Relaxed structures: GaP/Al0.4375Ga0.5625P on Al0.5Ga0.5P(001)

Each layer is strained to the substrate's lattice, and an alloy is one quasirandom cell.

Bulk Al0.4375Ga0.5625P, strained in its (001) plane (7 Al, 9 Ga and 16 P atoms), relaxed in r2SCAN+rVV10:
32
Lattice="7.7061 0 0 0 7.7061 0 0 0 10.8999" pbc="T T T"
Al -0.001 3.855 0.683
Ga 3.856 3.855 0.686
Ga 3.856 7.704 0.685
Al 7.705 7.704 0.683
P 5.78 -0.001 2.048
P 1.928 3.854 2.045
P 5.779 3.853 2.047
P 1.927 7.705 2.046
Al 1.929 1.928 3.408
Ga 5.776 1.928 3.408
Ga 1.929 5.778 3.408
Ga 5.776 5.778 3.408
P 3.854 1.927 4.771
P 7.704 1.927 4.767
P 3.853 5.779 4.768
P 7.705 5.78 4.765
Ga 3.855 3.855 6.127
Ga 7.704 3.855 6.128
Ga 3.856 7.704 6.127
Al 7.704 7.705 6.129
P 1.928 0 7.49
P 1.928 3.853 7.49
P 5.778 3.853 7.493
P 5.778 7.705 7.493
Al 1.929 1.927 8.855
Al 5.778 1.926 8.857
Al 1.927 5.78 8.853
Ga 5.776 5.778 8.854
P 0 1.927 10.219
P 3.853 1.928 10.222
P 3.853 5.778 10.22
P 7.704 5.779 10.216

A superlattice of the two layers (10 Al, 38 Ga and 48 P atoms), relaxed in r2SCAN:
96
Lattice="7.706 0 0 0 7.706 0 0 0 32.6155" pbc="T T T"
Ga 3.854 0 0.673
Ga 7.705 0 0.671
Ga 3.854 3.853 0.673
Ga 7.705 3.853 0.671
P 1.926 0 2.028
P 1.926 3.853 2.028
P 5.78 3.854 2.03
P 5.78 7.705 2.03
Ga 1.926 1.927 3.385
Ga 5.78 1.927 3.385
Ga 1.926 5.779 3.385
Ga 5.78 5.78 3.387
P 0 1.926 4.742
P 3.853 1.926 4.741
P 0 5.78 4.742
P 3.853 5.78 4.742
Ga 0 0 6.098
Ga 3.853 0 6.098
Ga 0 3.853 6.098
Ga 3.853 3.853 6.098
P 1.926 0 7.455
P 5.78 0 7.454
P 1.926 3.853 7.455
P 5.78 3.853 7.454
Ga 1.926 1.926 8.811
Ga 5.78 1.926 8.811
Ga 1.926 5.779 8.811
Ga 5.78 5.779 8.811
P 0 1.926 10.167
P 3.853 1.927 10.166
P 0 5.779 10.167
P 3.853 5.779 10.166
Ga 0 0 11.523
Ga 3.853 0 11.521
Ga 0 3.853 11.524
Ga 3.853 3.853 11.521
P 1.928 0 12.879
P 5.778 0 12.878
P 1.928 3.853 12.879
P 5.778 3.853 12.878
Ga 1.928 1.926 14.236
Ga 5.778 1.926 14.236
Ga 1.928 5.78 14.236
Ga 5.778 5.78 14.233
P 0 1.926 15.596
P 3.854 1.926 15.596
P 3.854 5.78 15.594
P 7.704 5.78 15.594
Al 0.001 3.855 16.952
Ga 3.855 3.855 16.954
Al 0.001 7.704 16.953
Ga 3.855 7.704 16.956
P 1.927 0.001 18.316
P 5.78 0 18.315
P 1.928 3.852 18.313
P 5.78 3.853 18.313
Al 1.928 1.928 19.676
Ga 5.775 1.928 19.676
Ga 1.929 5.778 19.675
Ga 5.776 5.778 19.675
P 3.853 1.927 21.038
P 7.704 1.926 21.035
P -0.001 5.781 21.033
P 3.853 5.779 21.036
Al 7.705 -0.001 22.397
Ga 3.856 3.855 22.395
Ga 7.704 3.856 22.395
Ga 3.856 7.704 22.395
P 1.928 0 23.758
P 1.928 3.853 23.758
P 5.778 3.853 23.76
P 5.779 7.705 23.76
Al 1.929 1.927 25.121
Al 5.777 1.926 25.124
Al 1.927 5.78 25.118
Ga 5.775 5.778 25.121
P 0 1.927 26.484
P 3.853 1.928 26.486
P 3.852 5.778 26.485
P 7.705 5.779 26.482
Al 0 3.855 27.846
Al -0.001 7.704 27.846
Ga 3.856 7.704 27.849
Ga 3.856 3.856 27.851
P 5.781 0 29.211
P 1.926 3.854 29.209
P 5.781 3.853 29.211
P 1.926 7.705 29.208
Al 1.93 1.927 30.569
Ga 5.776 1.927 30.573
Ga 1.929 5.78 30.572
Ga 5.776 5.78 30.572
P 0.001 1.927 31.927
P 3.852 1.927 31.931
P -0.001 5.78 31.928
P 3.853 5.78 31.932
